Relaxed structures: P63/mmc Re(0001) on P42/mnm RuIn3(101)

11 cells of Re(0001) on 1 of RuIn3(101), with [5-4-10] along [010]; the film is strained by +3.0% and −4.6% in the plane and +0.5% along its normal. The learned potential PET-MAD placed the film on the substrate, for up to three pairs of terminations. DFT then relaxed up to 6 Å on each side of the interface, with the rest of the substrate held and the rest of the film rigid, and the same atoms of each slab alone.

The interface (60 In, 66 Re and 20 Ru atoms), relaxed in r2SCAN+rVV10:
146
Lattice="7.0078 0 0 0 10.1042 0 0 0 50.4" pbc="T T F"
In 3.357 6.282 6.574
In 4.979 9.198 6.776
In 5.728 3.962 6.951
Ru 4.493 1.638 7.293
Ru 5.852 6.692 7.266
In 1.038 5.576 8.309
In 2.539 0.407 8.413
In 3.231 3.423 8.686
In 0.18 8.453 8.722
In 5.95 1.221 9.336
In 4.596 6.292 9.463
Ru 2.381 5.044 10.61
Ru 1.103 10.091 10.586
In 1.066 2.76 10.957
In 2.394 7.805 10.974
In 3.517 0.776 11.385
In 6.991 5.804 11.383
In 4.562 3.777 11.727
In 5.931 8.844 11.748
Ru 5.917 1.524 12.15
Ru 4.595 6.576 12.15
In 1.088 0.281 13.342
In 2.416 5.333 13.342
In 0 3.197 13.888
In 3.504 8.249 13.888
In 4.592 1.061 14.433
In 5.92 6.113 14.433
Ru 1.091 4.87 15.626
Ru 2.413 9.923 15.626
In 2.416 2.571 16.002
In 1.088 7.623 16.002
In 0 0.575 16.412
In 3.504 5.627 16.412
In 5.92 3.632 16.823
In 4.592 8.684 16.823
Ru 4.595 1.332 17.198
Ru 5.917 6.384 17.198
In 2.416 0.089 18.391
In 1.088 5.141 18.391
In 3.504 3.005 18.936
In 0 8.057 18.936
In 5.92 0.869 19.482
In 4.592 5.921 19.482
Ru 2.413 4.679 20.674
Ru 1.091 9.731 20.674
In 1.088 2.379 21.05
In 2.416 7.431 21.05
In 3.504 0.383 21.46
In 0 5.435 21.46
In 4.592 3.44 21.871
In 5.92 8.492 21.871
Ru 5.917 1.14 22.246
Ru 4.595 6.192 22.246
In 2.416 4.95 23.439
In 1.088 10.002 23.439
In 0 2.814 23.985
In 3.504 7.866 23.985
In 4.592 0.678 24.53
In 5.92 5.73 24.53
Ru 1.091 4.487 25.723
Ru 2.413 9.539 25.723
In 1.059 7.268 26.119
In 2.435 2.176 26.203
In 3.544 5.181 26.398
In 0.008 0.173 26.634
In 5.973 3.181 26.921
In 4.567 8.28 26.867
Ru 5.896 5.972 27.276
Ru 4.593 0.904 27.374
In 1.227 4.922 28.307
In 2.428 9.747 28.506
In 6.601 7.692 29.138
In 3.88 2.736 29.195
In 4.512 5.612 29.605
In 5.46 0.33 29.985
In 1.502 1.744 30.44
In 6.604 3.865 30.393
In 2.322 7.175 30.353
Ru 2.318 4.429 30.675
Ru 0.853 9.293 30.751
Re 4.679 4.107 32.439
Re 4.049 1.301 32.635
Re 3.376 8.655 32.609
Re 5.897 9.596 32.714
Re 6.554 2.251 32.821
Re 0.283 5.084 32.789
Re 2.849 5.902 32.823
Re 5.343 6.867 32.766
Re 0.849 7.737 32.826
Re 1.524 0.439 32.907
Re 2.187 3.104 32.883
Re 6.256 3.809 34.818
Re 3.091 0.086 34.883
Re 5.618 1.018 34.871
Re 3.745 2.865 34.888
Re 4.364 5.575 34.873
Re 2.439 7.475 34.93
Re 4.961 8.344 34.86
Re 0.49 9.28 34.949
Re 1.797 4.716 34.954
Re 6.893 6.545 34.99
Re 1.155 1.953 35.055
Re 1.487 0.398 37.204
Re 4.03 1.343 37.197
Re 6.565 2.25 37.181
Re 2.13 3.179 37.206
Re 4.681 4.098 37.228
Re 0.214 4.996 37.191
Re 2.771 5.939 37.185
Re 5.299 6.855 37.183
Re 0.851 7.75 37.207
Re 3.402 8.697 37.222
Re 5.941 9.605 37.186
Re 3.075 0.112 39.394
Re 5.623 1.031 39.394
Re 1.164 1.95 39.394
Re 3.712 2.868 39.394
Re 6.261 3.787 39.394
Re 1.801 4.705 39.394
Re 4.349 5.624 39.394
Re 6.898 6.542 39.394
Re 2.438 7.461 39.394
Re 4.986 8.379 39.394
Re 0.527 9.298 39.394
Re 1.558 0.419 41.656
Re 4.106 1.338 41.656
Re 6.655 2.256 41.656
Re 2.195 3.175 41.656
Re 4.744 4.093 41.656
Re 0.284 5.012 41.656
Re 2.832 5.931 41.656
Re 5.381 6.849 41.656
Re 0.921 7.768 41.656
Re 3.469 8.686 41.656
Re 6.018 9.605 41.656
Re 3.089 0.115 43.803
Re 5.638 1.033 43.803
Re 1.178 1.952 43.803
Re 3.726 2.87 43.803
Re 6.274 3.789 43.803
Re 1.815 4.707 43.803
Re 4.363 5.626 43.803
Re 6.912 6.545 43.803
Re 2.452 7.463 43.803
Re 5 8.382 43.803
Re 0.541 9.3 43.803

The slab of P42/mnm RuIn3(101) alone (60 In and 20 Ru atoms), relaxed in r2SCAN+rVV10:
80
Lattice="7.0078 0 0 0 10.1042 0 0 0 38.4" pbc="T T F"
In 3.357 6.282 6.842
In 4.979 9.198 7.044
In 5.728 3.962 7.219
Ru 5.852 6.692 7.534
Ru 4.493 1.638 7.561
In 1.038 5.576 8.578
In 2.539 0.407 8.681
In 3.231 3.423 8.954
In 0.18 8.453 8.99
In 5.95 1.221 9.604
In 4.596 6.292 9.731
Ru 2.381 5.044 10.878
Ru 1.103 10.091 10.854
In 1.066 2.76 11.225
In 2.394 7.805 11.242
In 3.517 0.776 11.653
In 6.991 5.804 11.651
In 4.562 3.777 11.995
In 5.931 8.844 12.016
Ru 5.917 1.524 12.418
Ru 4.595 6.576 12.418
In 1.088 0.281 13.61
In 2.416 5.333 13.61
In 0 3.197 14.156
In 3.504 8.249 14.156
In 4.592 1.061 14.701
In 5.92 6.113 14.701
Ru 1.091 4.87 15.894
Ru 2.413 9.923 15.894
In 2.416 2.571 16.27
In 1.088 7.623 16.27
In 0 0.575 16.68
In 3.504 5.627 16.68
In 5.92 3.632 17.09
In 4.592 8.684 17.09
Ru 4.595 1.332 17.466
Ru 5.917 6.384 17.466
In 2.416 0.089 18.659
In 1.088 5.141 18.659
In 3.504 3.005 19.204
In 0 8.057 19.204
In 5.92 0.869 19.75
In 4.592 5.921 19.75
Ru 2.413 4.679 20.942
Ru 1.091 9.731 20.942
In 1.088 2.379 21.318
In 2.416 7.431 21.318
In 3.504 0.383 21.729
In 0 5.435 21.729
In 4.592 3.44 22.139
In 5.92 8.492 22.139
Ru 5.917 1.14 22.515
Ru 4.595 6.192 22.515
In 2.416 4.95 23.707
In 1.088 10.002 23.707
In 0 2.814 24.253
In 3.504 7.866 24.253
In 4.592 0.678 24.798
In 5.92 5.73 24.798
Ru 1.091 4.487 25.991
Ru 2.413 9.539 25.991
In 2.422 2.191 26.394
In 1.06 7.262 26.439
In 0.015 0.182 26.753
In 3.495 5.255 26.754
In 5.906 3.249 27.141
In 4.599 8.296 27.155
Ru 4.61 0.945 27.574
Ru 5.895 5.993 27.561
In 1.094 4.737 28.679
In 2.475 9.793 28.788
In 3.692 2.62 29.375
In 6.718 7.587 29.493
In 5.968 0.455 29.79
In 4.591 5.422 29.897
Ru 2.372 4.337 30.894
Ru 1.003 9.4 30.866
In 2.289 7.088 31.023
In 1.51 1.839 31.316
In 6.921 4.783 31.606

The strained slab of P63/mmc Re(0001) alone (66 Re atoms), relaxed in r2SCAN+rVV10:
66
Lattice="7.0078 0 0 0 10.1042 0 0 0 25.6" pbc="T T F"
Re 1.434 0.398 7.293
Re 3.983 1.316 7.293
Re 6.531 2.235 7.293
Re 2.071 3.153 7.293
Re 4.62 4.072 7.293
Re 0.16 4.991 7.293
Re 2.709 5.909 7.292
Re 5.257 6.828 7.293
Re 0.797 7.746 7.293
Re 3.346 8.665 7.292
Re 5.894 9.583 7.293
Re 2.952 0.113 9.411
Re 5.5 1.032 9.411
Re 1.04 1.95 9.411
Re 3.589 2.869 9.411
Re 6.137 3.787 9.412
Re 1.678 4.706 9.411
Re 4.226 5.624 9.412
Re 6.774 6.543 9.412
Re 2.315 7.461 9.411
Re 4.863 8.38 9.411
Re 0.403 9.299 9.412
Re 1.434 0.4 11.72
Re 3.982 1.318 11.72
Re 6.53 2.237 11.72
Re 2.071 3.155 11.72
Re 4.619 4.074 11.72
Re 0.16 4.992 11.72
Re 2.708 5.911 11.72
Re 5.256 6.829 11.72
Re 0.797 7.748 11.72
Re 3.345 8.666 11.72
Re 5.893 9.585 11.72
Re 2.993 0.108 13.912
Re 5.541 1.027 13.912
Re 1.082 1.945 13.912
Re 3.63 2.864 13.912
Re 6.178 3.782 13.912
Re 1.719 4.701 13.912
Re 4.267 5.62 13.912
Re 6.816 6.538 13.912
Re 2.356 7.457 13.912
Re 4.904 8.375 13.912
Re 0.445 9.294 13.912
Re 1.476 0.415 16.175
Re 4.024 1.334 16.175
Re 6.573 2.252 16.175
Re 2.113 3.171 16.175
Re 4.662 4.089 16.175
Re 0.202 5.008 16.175
Re 2.75 5.926 16.175
Re 5.299 6.845 16.175
Re 0.839 7.764 16.175
Re 3.387 8.682 16.175
Re 5.936 9.601 16.175
Re 3.007 0.111 18.321
Re 5.556 1.029 18.321
Re 1.096 1.948 18.321
Re 3.644 2.866 18.321
Re 6.192 3.785 18.321
Re 1.733 4.703 18.321
Re 4.281 5.622 18.321
Re 6.83 6.54 18.321
Re 2.37 7.459 18.321
Re 4.918 8.378 18.321
Re 0.459 9.296 18.321

The interface (60 In, 66 Re and 20 Ru atoms), relaxed in r2SCAN+rVV10:
146
Lattice="7.0078 0 0 0 10.1042 0 0 0 50.4" pbc="T T F"
In 3.627 2.985 6.694
In 6.034 0.995 6.926
In 4.432 6.129 7.004
Ru 2.442 4.935 8.295
Ru 1.068 0.02 8.361
In 1.055 2.72 8.531
In 2.286 7.779 8.509
In 6.978 5.747 8.698
In 3.545 0.642 8.86
In 5.998 8.731 9.281
In 4.604 3.759 9.53
Ru 5.908 1.491 9.809
Ru 4.612 6.532 9.768
In 2.352 5.332 10.936
In 1.095 0.244 10.977
In 3.521 8.262 11.435
In 0.009 3.194 11.488
In 4.592 1.061 12.017
In 5.92 6.113 12.017
Ru 1.091 4.87 13.21
Ru 2.413 9.923 13.21
In 2.416 2.571 13.585
In 1.088 7.623 13.585
In 0 0.575 13.996
In 3.504 5.627 13.996
In 5.92 3.632 14.406
In 4.592 8.684 14.406
Ru 4.595 1.332 14.782
Ru 5.917 6.384 14.782
In 2.416 0.089 15.974
In 1.088 5.141 15.974
In 3.504 3.005 16.52
In 0 8.057 16.52
In 5.92 0.869 17.066
In 4.592 5.921 17.066
Ru 2.413 4.679 18.258
Ru 1.091 9.731 18.258
In 1.088 2.379 18.634
In 2.416 7.431 18.634
In 3.504 0.383 19.044
In 0 5.435 19.044
In 4.592 3.44 19.455
In 5.92 8.492 19.455
Ru 5.917 1.14 19.83
Ru 4.595 6.192 19.83
In 2.416 4.95 21.023
In 1.088 10.002 21.023
In 0 2.814 21.569
In 3.504 7.866 21.569
In 4.592 0.678 22.114
In 5.92 5.73 22.114
Ru 1.091 4.487 23.307
Ru 2.413 9.539 23.307
In 2.416 2.187 23.682
In 1.088 7.239 23.682
In 0 0.192 24.093
In 3.504 5.244 24.093
In 5.92 3.248 24.503
In 4.592 8.3 24.503
Ru 4.595 0.948 24.879
Ru 5.917 6 24.879
In 1.081 4.835 26.005
In 2.431 9.794 26.068
In 3.696 2.661 26.648
In 6.845 7.742 26.64
In 4.493 5.515 27.106
In 5.551 0.392 27.385
In 1.009 1.928 27.744
In 2.703 7.35 28.178
Ru 2.273 4.218 28.269
Ru 0.937 9.453 28.3
In 6.739 5.093 28.91
In 5.708 8.416 29.777
In 3.252 0.368 29.884
In 4.383 3.267 29.962
Ru 5.947 1.034 30.216
Ru 4.57 6.02 30.151
In 1.145 2.587 30.415
In 1.99 5.457 30.542
In 1.472 8.332 30.602
Re 4.383 7.517 32.238
Re 4.999 0.258 32.342
Re 5.744 3.047 32.531
Re 3.793 4.788 32.603
Re 6.316 5.802 32.624
Re 0.607 1.088 32.687
Re 3.131 2.077 32.721
Re 1.205 3.947 32.825
Re 6.822 8.568 32.803
Re 1.821 6.728 32.885
Re 2.602 9.431 32.854
Re 6.032 1.504 34.708
Re 4.732 6.085 34.693
Re 4.134 3.332 34.807
Re 5.333 8.86 34.847
Re 3.517 0.603 34.88
Re 1.554 2.374 34.862
Re 6.637 4.258 34.856
Re 2.201 5.129 34.906
Re 0.246 6.998 34.9
Re 2.878 7.893 34.903
Re 0.918 9.755 34.911
Re 5.063 0.251 37.136
Re 0.579 1.198 37.131
Re 3.138 2.114 37.126
Re 5.674 2.982 37.12
Re 1.215 3.941 37.134
Re 3.786 4.862 37.13
Re 6.306 5.75 37.115
Re 1.861 6.696 37.141
Re 6.968 8.533 37.123
Re 2.509 9.456 37.149
Re 4.424 7.596 37.163
Re 3.478 0.559 39.328
Re 6.026 1.477 39.328
Re 1.566 2.396 39.328
Re 4.115 3.314 39.328
Re 6.663 4.233 39.328
Re 2.204 5.151 39.328
Re 4.752 6.07 39.328
Re 0.292 6.988 39.328
Re 2.841 7.907 39.328
Re 5.389 8.826 39.328
Re 0.929 9.744 39.328
Re 4.995 0.252 41.59
Re 0.535 1.17 41.59
Re 3.083 2.089 41.59
Re 5.632 3.007 41.59
Re 1.172 3.926 41.59
Re 3.721 4.845 41.59
Re 6.269 5.763 41.59
Re 1.809 6.682 41.59
Re 4.357 7.6 41.59
Re 6.906 8.519 41.59
Re 2.446 9.437 41.59
Re 3.464 0.556 43.737
Re 6.012 1.475 43.737
Re 1.552 2.393 43.737
Re 4.101 3.312 43.737
Re 6.649 4.231 43.737
Re 2.189 5.149 43.737
Re 4.738 6.068 43.737
Re 0.278 6.986 43.737
Re 2.827 7.905 43.737
Re 5.375 8.823 43.737
Re 0.915 9.742 43.737

The slab of P42/mnm RuIn3(101) alone (60 In and 20 Ru atoms), relaxed in r2SCAN+rVV10:
80
Lattice="7.0078 0 0 0 10.1042 0 0 0 38.4" pbc="T T F"
In 3.627 2.985 6.851
In 6.034 0.995 7.083
In 4.432 6.129 7.162
Ru 1.068 0.02 8.518
Ru 2.442 4.935 8.453
In 1.055 2.72 8.689
In 2.286 7.779 8.666
In 6.978 5.747 8.855
In 3.545 0.642 9.017
In 5.998 8.731 9.439
In 4.604 3.759 9.688
Ru 4.612 6.532 9.925
Ru 5.908 1.491 9.966
In 1.095 0.244 11.134
In 2.352 5.332 11.093
In 0.009 3.194 11.646
In 3.521 8.262 11.593
In 4.592 1.061 12.175
In 5.92 6.113 12.175
Ru 1.091 4.87 13.367
Ru 2.413 9.923 13.367
In 2.416 2.571 13.743
In 1.088 7.623 13.743
In 0 0.575 14.153
In 3.504 5.627 14.153
In 5.92 3.632 14.563
In 4.592 8.684 14.563
Ru 4.595 1.332 14.939
Ru 5.917 6.384 14.939
In 2.416 0.089 16.132
In 1.088 5.141 16.132
In 3.504 3.005 16.677
In 0 8.057 16.677
In 5.92 0.869 17.223
In 4.592 5.921 17.223
Ru 2.413 4.679 18.416
Ru 1.091 9.731 18.416
In 1.088 2.379 18.791
In 2.416 7.431 18.791
In 3.504 0.383 19.201
In 0 5.435 19.201
In 4.592 3.44 19.612
In 5.92 8.492 19.612
Ru 5.917 1.14 19.988
Ru 4.595 6.192 19.988
In 2.416 4.95 21.18
In 1.088 10.002 21.18
In 0 2.814 21.726
In 3.504 7.866 21.726
In 4.592 0.678 22.271
In 5.92 5.73 22.271
Ru 1.091 4.487 23.464
Ru 2.413 9.539 23.464
In 2.416 2.187 23.84
In 1.088 7.239 23.84
In 0 0.192 24.25
In 3.504 5.244 24.25
In 5.92 3.248 24.66
In 4.592 8.3 24.66
Ru 4.595 0.948 25.036
Ru 5.917 6 25.036
In 1.069 4.767 26.222
In 2.439 9.815 26.251
In 3.53 2.627 26.781
In 0.017 7.668 26.808
In 5.869 0.451 27.324
In 4.591 5.559 27.289
Ru 2.406 4.349 28.45
Ru 1.101 9.383 28.509
In 1.097 2.047 28.717
In 2.479 7.151 28.961
In 0.029 5.184 29.357
In 3.482 0.026 29.54
In 4.534 3.075 29.727
In 5.817 8.139 29.737
Ru 4.567 5.791 29.944
Ru 5.948 0.837 29.97
In 0.954 9.853 31.208
In 2.466 4.669 31.26
In 0.038 2.883 31.51

The interface (60 In, 66 Re and 20 Ru atoms), relaxed in r2SCAN+rVV10:
146
Lattice="7.0078 0 0 0 10.1042 0 0 0 51.2" pbc="T T F"
In 0.521 5.521 6.823
In 3.331 3.024 6.994
In 4.677 5.917 7.599
Ru 2.346 5.065 8.683
Ru 1.107 0.075 8.961
In 0.914 2.752 8.975
In 2.379 7.863 8.998
In 3.615 0.75 9.178
In 0.014 5.859 9.726
In 5.93 8.829 9.757
In 4.563 3.729 9.941
Ru 5.925 1.487 10.311
Ru 4.558 6.549 10.299
In 1.149 0.253 11.503
In 2.434 5.311 11.49
In 7.007 3.179 12.016
In 3.513 8.288 11.963
In 4.592 1.061 12.552
In 5.92 6.113 12.552
Ru 1.091 4.87 13.744
Ru 2.413 9.923 13.744
In 2.416 2.571 14.12
In 1.088 7.623 14.12
In 0 0.575 14.53
In 3.504 5.627 14.53
In 5.92 3.632 14.941
In 4.592 8.684 14.941
Ru 4.595 1.332 15.316
Ru 5.917 6.384 15.316
In 2.416 0.089 16.509
In 1.088 5.141 16.509
In 3.504 3.005 17.054
In 0 8.057 17.054
In 5.92 0.869 17.6
In 4.592 5.921 17.6
Ru 2.413 4.679 18.793
Ru 1.091 9.731 18.793
In 1.088 2.379 19.168
In 2.416 7.431 19.168
In 3.504 0.383 19.579
In 0 5.435 19.579
In 4.592 3.44 19.989
In 5.92 8.492 19.989
Ru 5.917 1.14 20.365
Ru 4.595 6.192 20.365
In 2.416 4.95 21.557
In 1.088 10.002 21.557
In 0 2.814 22.103
In 3.504 7.866 22.103
In 4.592 0.678 22.648
In 5.92 5.73 22.648
Ru 1.091 4.487 23.841
Ru 2.413 9.539 23.841
In 2.416 2.187 24.216
In 1.088 7.239 24.216
In 0 0.192 24.627
In 3.504 5.244 24.627
In 5.92 3.248 25.037
In 4.592 8.3 25.037
Ru 4.595 0.948 25.413
Ru 5.917 6 25.413
In 1.133 4.827 26.592
In 2.328 9.854 26.587
In 3.719 2.649 27.143
In 6.837 7.494 27.467
In 5.748 0.282 27.626
In 4.546 5.622 27.679
In 1.075 2.012 28.628
Ru 2.562 4.236 28.809
In 3.155 8.091 28.936
Ru 0.841 9.483 28.872
In 0.17 5.027 29.739
In 4.865 3.115 30.1
Ru 5.327 6.925 30.054
In 5.401 9.527 30.711
In 2.467 0.186 30.913
In 3.057 5.871 30.973
In 0.762 7.74 30.963
Ru 6.818 1.656 31.122
In 2.171 3.077 31.166
Re 5.091 3.359 33.138
Re 5.719 0.624 33.303
Re 4.493 6.207 33.27
Re 3.778 8.989 33.332
Re 3.184 1.575 33.416
Re 0.625 2.571 33.383
Re 6.966 5.249 33.408
Re 1.893 7.107 33.412
Re 6.296 7.992 33.355
Re 1.179 9.902 33.354
Re 2.585 4.39 33.529
Re 6.052 2.216 35.428
Re 5.403 4.956 35.434
Re 4.169 0.351 35.529
Re 1.604 1.3 35.522
Re 3.533 3.125 35.549
Re 0.32 6.813 35.517
Re 4.781 7.717 35.491
Re 2.228 8.672 35.491
Re 6.703 9.552 35.516
Re 0.942 4.059 35.597
Re 2.88 5.933 35.566
Re 5.708 0.678 37.794
Re 3.16 1.593 37.798
Re 0.604 2.496 37.798
Re 5.078 3.434 37.81
Re 2.527 4.345 37.806
Re 6.974 5.269 37.796
Re 4.449 6.183 37.808
Re 1.879 7.102 37.797
Re 6.338 8.031 37.804
Re 3.787 8.938 37.801
Re 1.249 9.856 37.802
Re 4.126 0.372 39.998
Re 1.577 1.291 39.998
Re 6.037 2.209 39.998
Re 3.489 3.128 39.998
Re 0.94 4.046 39.998
Re 5.4 4.965 39.998
Re 2.852 5.883 39.998
Re 0.303 6.802 39.998
Re 4.763 7.721 39.998
Re 2.215 8.639 39.998
Re 6.674 9.558 39.998
Re 5.643 0.679 42.26
Re 3.094 1.598 42.26
Re 0.546 2.516 42.26
Re 5.006 3.435 42.26
Re 2.457 4.353 42.26
Re 6.917 5.272 42.26
Re 4.369 6.19 42.26
Re 1.82 7.109 42.26
Re 6.28 8.027 42.26
Re 3.731 8.946 42.26
Re 1.183 9.865 42.26
Re 4.112 0.374 44.407
Re 1.563 1.293 44.407
Re 6.023 2.212 44.407
Re 3.475 3.13 44.407
Re 0.926 4.049 44.407
Re 5.386 4.967 44.407
Re 2.838 5.886 44.407
Re 0.289 6.804 44.407
Re 4.749 7.723 44.407
Re 2.2 8.642 44.407
Re 6.66 9.56 44.407

The slab of P42/mnm RuIn3(101) alone (60 In and 20 Ru atoms), relaxed in r2SCAN+rVV10:
80
Lattice="7.0078 0 0 0 10.1042 0 0 0 40.32" pbc="T T F"
In 0.521 5.521 7.398
In 3.331 3.024 7.569
In 4.677 5.917 8.174
Ru 2.346 5.065 9.257
Ru 1.107 0.075 9.536
In 0.914 2.752 9.549
In 2.379 7.863 9.572
In 3.615 0.75 9.753
In 0.014 5.859 10.3
In 5.93 8.829 10.332
In 4.563 3.729 10.515
Ru 5.925 1.487 10.885
Ru 4.558 6.549 10.873
In 1.149 0.253 12.078
In 2.434 5.311 12.064
In 3.513 8.288 12.537
In 7.007 3.179 12.591
In 4.592 1.061 13.126
In 5.92 6.113 13.126
Ru 1.091 4.87 14.319
Ru 2.413 9.923 14.319
In 2.416 2.571 14.694
In 1.088 7.623 14.694
In 0 0.575 15.104
In 3.504 5.627 15.104
In 5.92 3.632 15.515
In 4.592 8.684 15.515
Ru 4.595 1.332 15.89
Ru 5.917 6.384 15.89
In 2.416 0.089 17.083
In 1.088 5.141 17.083
In 3.504 3.005 17.629
In 0 8.057 17.629
In 5.92 0.869 18.174
In 4.592 5.921 18.174
Ru 2.413 4.679 19.367
Ru 1.091 9.731 19.367
In 1.088 2.379 19.742
In 2.416 7.431 19.742
In 3.504 0.383 20.153
In 0 5.435 20.153
In 4.592 3.44 20.563
In 5.92 8.492 20.563
Ru 5.917 1.14 20.939
Ru 4.595 6.192 20.939
In 2.416 4.95 22.131
In 1.088 10.002 22.131
In 0 2.814 22.677
In 3.504 7.866 22.677
In 4.592 0.678 23.223
In 5.92 5.73 23.223
Ru 1.091 4.487 24.415
Ru 2.413 9.539 24.415
In 2.416 2.187 24.791
In 1.088 7.239 24.791
In 0 0.192 25.201
In 3.504 5.244 25.201
In 5.92 3.248 25.612
In 4.592 8.3 25.612
Ru 4.595 0.948 25.987
Ru 5.917 6 25.987
In 1.135 4.726 27.143
In 2.429 9.762 27.259
In 3.486 2.604 27.703
In 0.028 7.621 27.819
In 5.901 0.454 28.156
In 4.553 5.53 28.247
Ru 2.447 4.247 29.453
Ru 0.963 9.393 29.579
In 0.021 4.98 29.954
In 2.544 7.117 29.999
In 1.213 2.01 30.071
In 3.453 9.967 30.547
Ru 6.061 0.492 30.731
In 4.553 2.891 30.67
Ru 4.7 5.623 30.982
In 5.92 7.948 31.072
In 2.43 4.996 32.225
In 6.409 1.923 32.885
In 6.495 5.012 32.876
